Relaxed structures from a DFT study of an O vacancy near the interface of amorphous Al2O3 on amorphous In3GaZn2O8

They can include metastable forms and reference structures, such as a clean host or a free molecule. Learned potentials proposed many of the starting structures, and made any amorphous part.

A reaction's end (Al52Ga10H2In30O157Zn20), relaxed in r2SCAN:
271
Lattice="11 0 0 0 11 0 0 0 26.1985" pbc="T T T"
O 7.55 9.482 0.238
O 0.351 10.084 0.211
In 8.255 3.53 0.381
In 2.554 3.748 0.628
O 5.555 7.165 0.629
Zn 6.955 0.241 0.823
Zn 3.609 0.336 0.772
O 9.225 5.195 1.016
Ga 5.73 5.269 1.049
O 5.973 3.196 1.144
In 3.48 7.459 1.113
In 9.407 9.134 1.072
O 1.331 7.745 1.168
O 3.85 5.222 1.413
In 0.086 6.051 1.409
Zn 0.045 2.442 1.618
O 9.179 2.252 1.707
O 3.271 9.679 1.744
O 3.279 2.041 1.9
Zn 1.336 9.731 1.965
O 1.041 3.988 2.272
O 5.835 0.113 2.421
O 9.431 7.512 2.393
O 0.849 0.81 2.561
O 8.828 10.546 2.553
Zn 8.438 5.756 2.709
In 5.319 2.122 2.772
O 6.51 5.631 2.761
O 3.933 7.259 3.184
Zn 4.085 5.173 3.417
Ga 10.302 0.121 3.488
Ga 2.322 1.571 3.465
Zn 8.844 2.743 3.524
O 0.548 6.524 3.61
O 0.213 9.461 3.619
In 4.252 9.47 3.585
O 7.14 1.978 3.934
O 9.412 4.518 4.008
Ga 10.166 7.747 4.103
In 7.229 10.715 4.138
O 4.674 3.508 4.181
O 6.118 8.939 4.229
O 3.518 0.39 4.27
In 0.616 4.449 4.309
Zn 2.292 7.125 4.291
O 10.022 1.518 4.604
In 6.353 6.894 4.568
O 2.629 5.29 4.83
O 1.737 2.592 4.888
O 8.496 7.135 4.978
O 2.893 8.738 5.211
Zn 1.127 9.511 5.374
In 6.254 2.899 5.604
O 8.801 10.185 5.553
O 6.792 5.017 5.688
O 10.798 8.114 5.881
Zn 4.252 0.542 6.046
O 6.287 0.518 5.971
In 8.912 5.014 6.04
In 3.067 3.909 6.234
O 0.074 4.863 6.303
O 5.072 6.936 6.264
In 9.102 1.06 6.455
Zn 1.102 1.599 6.494
O 4.466 2.411 6.63
O 8.077 2.967 6.716
In 8.825 8.428 6.804
O 1.129 10.674 6.864
Zn 0.338 6.589 7.06
In 3.817 8.288 7.116
Zn 5.77 5.484 7.312
O 10.548 2.012 7.5
O 9.303 6.457 7.622
O 4.219 10.342 7.615
O 2.063 2.809 7.749
O 1.718 7.784 7.868
O 7.078 8.747 7.89
In 6.359 10.771 7.979
O 4.082 4.722 8.087
Ga 0.877 9.497 8.226
O 8.285 0.57 8.366
In 3.917 2.517 8.729
In 7.693 2.789 8.796
O 10.113 9.178 8.773
O 5.871 1.703 8.931
O 6.757 4.814 8.895
In 0.334 2.999 9.099
Zn 8.53 5.662 9.201
O 4.283 8.055 9.213
O 9.391 3.927 9.629
Zn 2.198 7.509 9.82
In 6.463 8.146 9.793
O 1.756 9.648 9.859
In 3.896 10.128 9.889
In 9.212 0.081 10.138
O 3.165 1.086 10.088
In 4.701 5.182 10.06
O 6.037 10.182 10.158
Ga 10.1 8.054 10.316
O 10.79 1.33 10.359
O 1.759 3.734 10.412
O 8.415 7.256 10.362
O 0.439 6.861 10.59
O 4.539 3.235 10.738
Zn 1.395 0.388 10.761
O 7.917 1.782 10.832
Zn 5.898 1.67 10.934
O 3.12 6.321 11.059
O 5.923 6.513 11.065
O 9.883 9.521 11.5
Ga 2.883 2.7 11.612
In 9.057 3.265 11.67
In 1.368 5.284 11.853
O 3.751 9.519 12.009
Zn 7.712 6.577 12.142
In 4.453 7.452 12.296
O 1.899 1.298 12.394
H 7.865 10.448 12.416
O 10.797 3.793 12.476
H 7.87 0.173 12.589
O 7.875 4.705 12.596
O 5.319 1.182 12.688
O 6.255 8.463 12.734
Zn 5.517 10.28 12.815
O 2.883 4.084 12.852
Ga 9.965 8.922 13.282
O 8.733 7.554 13.483
Ga 0.614 1.346 13.739
O 0.672 8.368 13.706
In 2.502 9.477 13.682
O 0.804 5.652 13.933
O 3.396 7.519 14.012
Ga 5.965 2.004 14.182
Al 10.952 4.158 14.182
O 7.807 2.387 14.255
O 5.716 3.846 14.265
Al 7.546 4.221 14.271
Zn 3.861 4.404 14.385
In 7.196 8.51 14.62
O 1.42 10.928 14.639
O 6.328 10.421 14.678
O 0.973 2.874 14.783
O 9.402 9.84 14.804
Al 0.775 7.064 14.91
O 9.436 4.455 15.045
In 9.312 1.083 15.157
O 7.302 5.694 15.364
O 10.241 7.228 15.842
O 3.135 9.361 15.762
O 5.328 1.575 15.925
O 4.086 5.754 15.895
Al 3.674 7.614 15.855
Al 8.996 5.956 15.959
O 5.656 7.675 15.96
O 1.944 6.848 16.179
Al 6.202 0.055 16.292
O 3.056 3.52 16.294
Al 9.81 8.934 16.308
Al 1.893 10.506 16.32
Al 5.796 5.852 16.402
Al 1.263 2.639 16.546
O 7.895 0.425 16.735
Al 2.415 5.184 16.709
O 8.125 8.445 16.659
O 10.46 2.062 16.815
O 2.11 1.14 16.91
Al 4.593 2.861 16.95
O 0.322 9.704 16.948
O 0.686 4.336 17.054
O 5.769 4.183 17.233
Al 9.813 3.595 17.423
O 5.547 9.849 17.41
O 8.923 5.178 17.55
Al 6.571 8.268 17.506
O 8.072 2.902 17.828
O 3.879 7.741 17.874
O 6.645 6.408 17.984
Al 7.294 4.47 18.126
O 2.619 10.251 18.231
Al 7.963 1.233 18.309
Al 4.119 9.401 18.335
O 4.25 2.033 18.448
O 2.58 5.316 18.463
Al 2.579 1.149 18.723
Al 0.853 9.628 18.688
O 1.474 2.601 18.819
Al 2.731 6.974 18.969
Al 1.13 4.396 19.095
O 6.515 0.625 19.155
O 10.226 3.52 19.213
O 1.348 8.012 19.181
O 6.845 8.559 19.262
O 10.171 9.111 19.294
O 9.348 0.896 19.365
Al 10.91 1.866 19.507
O 0.06 5.779 19.469
O 0.815 0.227 19.557
Al 7.229 6.83 19.709
O 7.517 4.764 19.886
Al 10.678 7.461 19.929
Al 5.111 1.57 19.955
Al 9.454 5.062 19.976
O 8.938 6.832 20.061
O 4.548 9.387 20.141
Al 6.396 10.025 20.281
Al 9.483 10.375 20.271
O 3.379 0.912 20.402
O 3.441 6.809 20.57
O 1.846 4.343 20.914
O 5.94 6.424 20.883
O 5.921 2.868 20.964
O 7.978 10.233 21.082
O 0.444 1.926 21.266
Al 6.14 4.669 21.32
Al 4.833 7.8 21.309
O 5.589 0.396 21.381
Al 0.954 0.216 21.459
Al 3.804 10.513 21.478
O 0.159 7.455 21.644
O 2.085 9.857 21.556
O 9.838 4.661 21.661
Al 2.948 5.524 21.661
O 10.416 10.427 21.746
O 6.166 8.814 21.992
Al 1.371 3.116 22.087
O 4.368 4.598 22.214
Al 6.5 1.713 22.293
Al 1.705 8.18 22.402
Al 0.119 5.778 22.549
O 3.623 8.298 22.595
O 8.165 2.286 22.69
Al 7.559 9.589 22.666
O 7.182 4.861 22.834
O 1.896 6.328 22.828
O 2.763 2.419 22.995
Al 8.803 4.066 22.968
O 0.652 4.062 23.342
O 3.987 10.934 23.294
O 1.005 0.439 23.442
Al 10.452 10.016 23.44
Al 4.136 3.411 23.509
O 8.979 8.912 23.485
O 7.039 0.093 23.591
O 5.583 2.399 23.687
O 9.853 5.909 23.813
Al 2.647 0.869 23.877
O 0.745 8.827 23.874
O 4.99 6.442 24.092
Al 6.539 5.767 24.237
Al 4.123 7.908 24.222
Al 8.497 1.461 24.258
Al 9.237 7.392 24.435
Al 5.407 10.801 24.357
O 9.822 0.327 24.582
O 9.327 3.37 24.6
O 7.538 7.119 24.85
O 5.36 9.1 24.83
Al 0.049 3.88 24.961
O 3.993 3.394 25.292
Al 0.525 0.627 25.363
O 2.799 8.047 25.36
O 2.344 0.63 25.557
Al 5.667 2.586 25.592
O 6.575 4.611 25.578
Al 1.008 8.421 25.634
O 7.444 1.787 25.661
O 5.174 0.766 25.833
O 10.25 7.785 25.819
Al 6.525 8.211 25.834
O 0.456 2.356 25.861
O 1.001 4.976 25.972

A reaction's end (Al52Ga10H2In30O157Zn20), relaxed in r2SCAN:
271
Lattice="11 0 0 0 11 0 0 0 26.1985" pbc="T T T"
O 7.543 9.492 0.231
O 0.338 10.082 0.203
In 8.23 3.543 0.396
In 2.543 3.762 0.623
O 5.539 7.171 0.605
Zn 6.966 0.252 0.843
Zn 3.604 0.353 0.782
O 9.217 5.21 0.992
Ga 5.716 5.28 1.035
O 5.967 3.207 1.141
In 3.47 7.474 1.104
In 9.396 9.133 1.073
O 1.321 7.746 1.16
O 3.838 5.236 1.401
In 0.08 6.052 1.416
Zn 0.03 2.473 1.618
O 9.167 2.27 1.716
O 3.256 9.689 1.737
O 3.264 2.065 1.896
Zn 1.323 9.735 1.96
O 1.023 4.024 2.266
O 5.819 0.141 2.417
O 9.408 7.522 2.397
O 0.833 0.835 2.545
O 8.807 10.563 2.542
O 6.502 5.645 2.738
Zn 8.429 5.763 2.692
In 5.303 2.145 2.781
O 3.921 7.271 3.172
Zn 4.077 5.198 3.405
Ga 10.288 0.144 3.466
Ga 2.305 1.588 3.459
Zn 8.83 2.758 3.54
O 0.521 6.55 3.617
O 0.188 9.48 3.598
In 4.24 9.485 3.582
O 7.124 1.996 3.937
O 9.398 4.539 3.991
Ga 10.126 7.768 4.119
O 4.659 3.538 4.184
O 6.117 8.955 4.179
In 7.216 10.735 4.154
O 3.503 0.407 4.254
In 0.599 4.472 4.314
Zn 2.271 7.151 4.275
In 6.352 6.915 4.54
O 9.997 1.518 4.607
O 2.612 5.322 4.813
O 1.724 2.615 4.876
O 8.469 7.159 4.993
O 2.894 8.747 5.203
Zn 1.12 9.516 5.342
In 6.254 2.9 5.622
O 8.758 10.186 5.589
O 6.769 5.021 5.661
O 10.762 8.153 5.882
Zn 4.233 0.547 6.034
O 6.264 0.532 5.976
In 8.884 5.043 6.027
In 3.096 3.942 6.194
O 0.034 4.875 6.297
O 5.133 7.012 6.266
In 9.107 1.065 6.475
Zn 1.133 1.616 6.498
O 4.446 2.418 6.61
O 8.103 3.001 6.705
O 1.142 10.683 6.821
In 8.787 8.458 6.875
Zn 0.302 6.607 7.038
In 3.805 8.283 7.127
Zn 5.813 5.544 7.299
O 10.585 1.941 7.545
O 9.265 6.479 7.607
O 4.21 10.351 7.591
O 2.056 2.903 7.72
O 1.681 7.774 7.832
In 6.324 10.825 8.018
O 4.135 4.771 8.067
O 7.105 8.825 8.093
Ga 0.841 9.486 8.165
O 8.258 0.646 8.364
In 3.921 2.603 8.706
In 7.722 2.823 8.792
O 10.123 9.136 8.797
O 5.866 1.78 8.902
O 6.808 4.872 8.9
In 0.342 3.033 9.077
Zn 8.575 5.738 9.237
O 4.122 8.054 9.227
O 9.435 3.982 9.613
Zn 2.3 7.386 9.762
O 1.652 9.756 9.795
In 3.73 10.151 9.795
O 3.085 1.19 10.034
In 4.877 5.274 10.023
In 6.793 8.431 10.139
In 9.128 0.074 10.191
O 5.77 10.311 10.23
O 1.732 3.735 10.436
Ga 10.312 8.124 10.418
O 10.644 1.432 10.463
O 8.65 7.24 10.505
O 0.607 6.847 10.638
Zn 1.261 0.424 10.729
O 4.566 3.327 10.713
O 7.864 1.891 10.846
H 8.015 9.869 10.834
Zn 5.899 1.828 10.935
O 3.253 6.218 11.102
O 6.085 6.62 11.098
Ga 2.929 2.679 11.529
In 9.195 3.216 11.616
O 10.34 9.549 11.64
In 1.457 5.253 11.912
O 3.629 9.501 11.951
Zn 7.901 6.465 12.194
In 4.489 7.507 12.23
O 1.998 1.239 12.334
Zn 5.445 10.399 12.388
O 10.86 3.698 12.579
O 6.23 8.687 12.648
O 5.299 1.24 12.675
O 8.031 4.63 12.698
O 2.861 3.949 12.91
Ga 10.037 8.946 13.336
O 8.687 7.67 13.526
H 10.255 1.165 13.613
Ga 0.889 1.394 13.729
In 2.496 9.417 13.674
O 0.688 8.335 13.875
O 0.797 5.623 13.982
O 3.477 7.499 13.983
Ga 6.058 1.773 14.25
O 5.784 3.669 14.28
Al 7.552 4.103 14.32
Al 10.97 4.127 14.263
Zn 3.972 4.301 14.341
O 7.898 2.289 14.378
In 7.127 8.673 14.551
O 1.412 10.901 14.641
O 6.469 10.657 14.715
O 0.961 2.814 14.862
O 9.486 9.932 14.856
Al 0.763 7.007 15.001
O 9.51 4.367 15.253
In 9.224 1.007 15.385
O 7.32 5.589 15.391
Al 3.705 7.58 15.816
O 3.137 9.322 15.751
O 4.121 5.702 15.85
O 10.225 7.193 15.907
O 5.681 7.663 15.907
O 5.354 1.561 16.035
Al 8.969 5.938 16.029
O 1.991 6.806 16.2
O 3.065 3.473 16.328
Al 9.812 8.917 16.326
Al 1.902 10.458 16.32
Al 6.22 0.063 16.407
Al 5.812 5.829 16.398
Al 1.306 2.603 16.631
O 8.108 8.464 16.601
Al 2.469 5.144 16.7
O 10.451 2.005 16.808
O 7.911 0.338 16.911
O 2.129 1.082 16.918
Al 4.594 2.842 17.011
O 0.694 4.312 17.047
O 0.33 9.677 16.96
Al 9.819 3.608 17.336
O 5.749 4.18 17.283
O 5.532 9.801 17.404
Al 6.582 8.25 17.484
O 8.916 5.182 17.631
O 8.068 2.881 17.795
O 3.901 7.693 17.864
O 6.652 6.414 17.964
Al 7.286 4.44 18.143
O 2.626 10.202 18.245
Al 4.121 9.348 18.347
Al 7.941 1.254 18.415
O 4.215 2.02 18.504
O 2.592 5.281 18.457
Al 2.565 1.095 18.747
Al 0.86 9.607 18.699
O 1.463 2.575 18.762
Al 2.731 6.943 18.954
Al 1.121 4.38 19.074
O 6.471 0.618 19.177
O 10.229 3.503 19.162
O 1.345 7.982 19.166
O 6.852 8.555 19.248
O 10.173 9.106 19.3
O 9.341 0.907 19.426
O 0.821 0.224 19.538
Al 10.902 1.862 19.506
O 0.063 5.765 19.455
Al 7.222 6.826 19.701
O 7.5 4.735 19.89
Al 9.447 5.046 19.925
Al 10.672 7.443 19.919
Al 5.07 1.546 20.007
O 8.932 6.817 20.035
O 4.543 9.356 20.145
Al 6.38 9.997 20.299
Al 9.475 10.359 20.287
O 3.339 0.874 20.444
O 3.433 6.793 20.563
O 1.842 4.319 20.895
O 5.933 6.406 20.866
O 5.912 2.84 20.985
O 7.965 10.227 21.088
O 0.453 1.921 21.249
Al 6.133 4.648 21.317
Al 4.829 7.772 21.312
O 5.565 0.365 21.401
Al 0.961 0.212 21.457
O 2.054 9.821 21.538
Al 3.782 10.457 21.507
O 9.827 4.653 21.624
Al 2.937 5.506 21.645
O 0.136 7.446 21.635
O 10.416 10.431 21.747
O 6.171 8.789 21.981
Al 1.364 3.111 22.087
O 4.359 4.586 22.203
Al 6.5 1.68 22.319
Al 1.683 8.168 22.394
Al 0.096 5.77 22.524
O 3.617 8.314 22.581
O 8.161 2.291 22.69
Al 7.544 9.589 22.677
O 7.172 4.863 22.828
O 1.881 6.318 22.804
O 2.753 2.428 23.005
Al 8.8 4.088 22.956
O 0.624 4.059 23.328
O 3.963 10.923 23.31
O 1.007 0.436 23.432
Al 10.446 10.024 23.442
Al 4.133 3.412 23.51
O 8.972 8.921 23.487
O 7.011 0.096 23.58
O 5.572 2.392 23.693
O 9.816 5.899 23.781
Al 2.638 0.879 23.887
O 0.73 8.82 23.866
O 4.981 6.452 24.049
Al 6.527 5.775 24.225
Al 4.116 7.918 24.212
Al 8.53 1.521 24.273
Al 9.227 7.391 24.426
Al 5.393 10.809 24.366
O 9.823 0.344 24.578
O 9.316 3.37 24.595
O 7.526 7.128 24.838
O 5.355 9.104 24.821
Al 0.039 3.883 24.958
O 3.986 3.403 25.291
O 2.788 8.049 25.346
Al 0.517 0.632 25.374
O 2.331 0.642 25.565
Al 5.659 2.585 25.594
O 6.561 4.622 25.568
Al 0.995 8.417 25.628
O 7.441 1.795 25.662
O 5.164 0.774 25.838
O 10.239 7.78 25.81
Al 6.521 8.222 25.828
O 0.44 2.363 25.86
O 0.991 4.984 25.958

A reaction's end (Al52Ga10H2In30O157Zn20), relaxed in r2SCAN:
271
Lattice="11 0 0 0 11 0 0 0 26.1985" pbc="T T T"
O 7.549 9.482 0.237
O 0.349 10.082 0.211
In 8.254 3.53 0.382
In 2.554 3.747 0.629
O 5.554 7.165 0.63
Zn 6.955 0.242 0.822
Zn 3.609 0.335 0.771
O 9.223 5.195 1.018
Ga 5.73 5.27 1.05
O 5.973 3.196 1.144
In 3.479 7.459 1.113
In 9.407 9.133 1.07
O 1.329 7.743 1.168
O 3.849 5.222 1.414
In 0.085 6.049 1.409
Zn 0.045 2.439 1.619
O 9.179 2.251 1.707
O 3.27 9.678 1.744
O 3.279 2.039 1.9
Zn 1.335 9.73 1.965
O 1.04 3.987 2.272
O 5.835 0.112 2.42
O 9.432 7.512 2.392
O 0.849 0.808 2.561
O 8.828 10.544 2.553
Zn 8.437 5.756 2.711
In 5.319 2.121 2.772
O 6.509 5.631 2.761
O 3.932 7.258 3.184
Zn 4.086 5.173 3.418
Ga 10.302 0.119 3.489
Ga 2.323 1.569 3.466
Zn 8.844 2.741 3.524
O 0.548 6.523 3.61
O 0.213 9.459 3.62
In 4.252 9.469 3.585
O 7.14 1.977 3.933
O 9.412 4.516 4.009
Ga 10.166 7.746 4.103
In 7.23 10.714 4.137
O 4.674 3.507 4.181
O 6.117 8.938 4.23
O 3.519 0.389 4.27
In 0.616 4.448 4.309
Zn 2.292 7.123 4.291
O 10.023 1.517 4.604
In 6.353 6.894 4.569
O 2.629 5.289 4.83
O 1.737 2.591 4.888
O 8.496 7.134 4.977
O 2.893 8.737 5.212
Zn 1.127 9.51 5.375
In 6.254 2.898 5.603
O 8.802 10.184 5.552
O 6.792 5.016 5.688
O 10.799 8.112 5.881
Zn 4.253 0.541 6.046
O 6.289 0.517 5.971
In 8.912 5.013 6.04
In 3.067 3.907 6.233
O 0.075 4.862 6.303
O 5.071 6.935 6.265
In 9.101 1.059 6.455
Zn 1.103 1.598 6.494
O 4.466 2.409 6.63
O 8.077 2.966 6.716
In 8.826 8.427 6.804
O 1.13 10.673 6.865
Zn 0.338 6.588 7.06
In 3.817 8.287 7.116
Zn 5.77 5.482 7.312
O 10.548 2.01 7.5
O 9.302 6.456 7.622
O 4.22 10.341 7.615
O 2.063 2.808 7.749
O 1.717 7.783 7.869
O 7.078 8.746 7.889
In 6.36 10.77 7.979
O 4.082 4.721 8.087
Ga 0.878 9.496 8.227
O 8.285 0.57 8.367
In 3.917 2.516 8.729
In 7.693 2.789 8.796
O 10.113 9.177 8.774
O 5.871 1.702 8.931
O 6.756 4.814 8.896
In 0.334 2.999 9.098
Zn 8.53 5.662 9.201
O 4.283 8.054 9.213
O 9.391 3.926 9.628
Zn 2.198 7.509 9.82
In 6.463 8.144 9.791
O 1.757 9.647 9.86
In 3.897 10.127 9.889
In 9.212 0.081 10.139
O 3.165 1.085 10.088
In 4.7 5.182 10.06
O 6.038 10.18 10.158
Ga 10.099 8.054 10.317
O 10.79 1.329 10.358
O 1.758 3.734 10.412
O 8.415 7.256 10.362
O 0.438 6.861 10.591
O 4.539 3.234 10.738
Zn 1.395 0.387 10.761
O 7.917 1.782 10.833
Zn 5.898 1.669 10.933
O 3.12 6.32 11.059
O 5.923 6.513 11.065
O 9.883 9.522 11.501
Ga 2.883 2.7 11.612
In 9.057 3.266 11.67
In 1.367 5.284 11.854
O 3.752 9.519 12.01
Zn 7.711 6.579 12.143
In 4.454 7.452 12.296
O 1.899 1.297 12.394
H 7.868 10.448 12.422
O 10.796 3.794 12.477
H 7.866 0.177 12.581
O 7.876 4.707 12.597
O 5.321 1.181 12.688
O 6.256 8.461 12.735
Zn 5.519 10.278 12.815
O 2.883 4.084 12.852
Ga 9.967 8.922 13.283
O 8.734 7.554 13.484
Ga 0.614 1.346 13.739
O 0.673 8.368 13.707
In 2.503 9.477 13.682
O 0.804 5.652 13.933
O 3.397 7.519 14.012
Ga 5.966 2.004 14.181
Al 10.953 4.158 14.183
O 7.807 2.388 14.254
O 5.715 3.847 14.264
Al 7.545 4.222 14.271
Zn 3.86 4.404 14.385
In 7.197 8.51 14.621
O 1.421 10.928 14.639
O 6.328 10.42 14.678
O 0.974 2.874 14.783
O 9.403 9.84 14.804
Al 0.775 7.064 14.91
O 9.437 4.455 15.048
In 9.313 1.083 15.156
O 7.303 5.694 15.365
O 10.242 7.228 15.843
O 3.136 9.361 15.762
O 5.329 1.576 15.925
O 4.086 5.755 15.895
Al 3.674 7.615 15.855
Al 8.996 5.956 15.96
O 5.656 7.676 15.96
O 1.945 6.849 16.18
Al 6.202 0.056 16.292
O 3.057 3.52 16.293
Al 9.811 8.934 16.308
Al 1.895 10.507 16.32
Al 5.796 5.852 16.402
Al 1.264 2.639 16.547
O 7.895 0.426 16.734
Al 2.415 5.185 16.709
O 8.126 8.446 16.66
O 10.461 2.062 16.815
O 2.111 1.141 16.91
Al 4.594 2.862 16.949
O 0.323 9.704 16.947
O 0.687 4.337 17.052
O 5.77 4.184 17.233
Al 9.813 3.595 17.422
O 5.547 9.85 17.41
Al 6.571 8.269 17.506
O 8.923 5.179 17.551
O 8.072 2.903 17.827
O 3.879 7.741 17.874
O 6.644 6.409 17.984
Al 7.294 4.471 18.126
O 2.62 10.251 18.231
Al 7.963 1.234 18.308
Al 4.119 9.401 18.335
O 4.25 2.034 18.448
O 2.58 5.317 18.463
Al 2.58 1.149 18.723
Al 0.853 9.629 18.687
O 1.474 2.602 18.817
Al 2.731 6.975 18.969
Al 1.13 4.396 19.094
O 6.516 0.626 19.154
O 10.227 3.521 19.211
O 1.349 8.014 19.181
O 6.845 8.56 19.262
O 10.171 9.112 19.293
O 9.348 0.897 19.364
Al 10.91 1.867 19.506
O 0.06 5.78 19.467
O 0.815 0.228 19.556
Al 7.229 6.83 19.709
O 7.517 4.766 19.885
Al 10.678 7.462 19.928
Al 5.112 1.571 19.955
Al 9.454 5.063 19.974
O 8.938 6.833 20.06
O 4.548 9.388 20.141
Al 6.396 10.027 20.28
Al 9.483 10.376 20.27
O 3.379 0.914 20.401
O 3.44 6.81 20.57
O 1.845 4.344 20.914
O 5.939 6.425 20.884
O 5.921 2.869 20.964
O 7.978 10.233 21.081
O 0.444 1.926 21.265
Al 6.14 4.67 21.32
Al 4.833 7.801 21.309
O 5.59 0.397 21.381
Al 0.954 0.217 21.459
Al 3.804 10.515 21.477
O 0.158 7.456 21.643
O 2.085 9.857 21.555
O 9.839 4.661 21.657
Al 2.947 5.525 21.662
O 10.416 10.427 21.744
O 6.165 8.816 21.992
Al 1.37 3.116 22.087
O 4.367 4.598 22.214
Al 6.501 1.715 22.294
Al 1.704 8.181 22.402
Al 0.117 5.779 22.546
O 3.621 8.298 22.595
O 8.165 2.291 22.692
Al 7.558 9.59 22.666
O 7.182 4.864 22.835
O 1.894 6.328 22.827
O 2.762 2.42 22.996
Al 8.806 4.076 22.972
O 0.649 4.061 23.342
O 3.987 10.934 23.293
O 1.004 0.44 23.441
Al 10.45 10.016 23.439
Al 4.135 3.412 23.509
O 8.978 8.913 23.484
O 7.038 0.095 23.59
O 5.582 2.4 23.686
O 9.843 5.906 23.806
Al 2.646 0.868 23.877
O 0.744 8.828 23.873
O 4.988 6.442 24.094
Al 6.537 5.767 24.237
Al 4.121 7.908 24.222
Al 8.5 1.466 24.259
Al 9.234 7.392 24.433
Al 5.407 10.801 24.356
O 9.822 0.328 24.581
O 9.328 3.37 24.603
O 7.536 7.12 24.85
O 5.359 9.101 24.83
Al 0.051 3.874 24.963
O 3.992 3.394 25.292
Al 0.525 0.624 25.363
O 2.798 8.047 25.36
O 2.344 0.625 25.556
Al 5.667 2.586 25.592
O 6.574 4.611 25.578
Al 1.006 8.42 25.633
O 7.444 1.788 25.661
O 5.174 0.766 25.832
O 10.249 7.782 25.816
Al 6.524 8.212 25.834
O 0.458 2.352 25.862
O 1 4.973 25.972
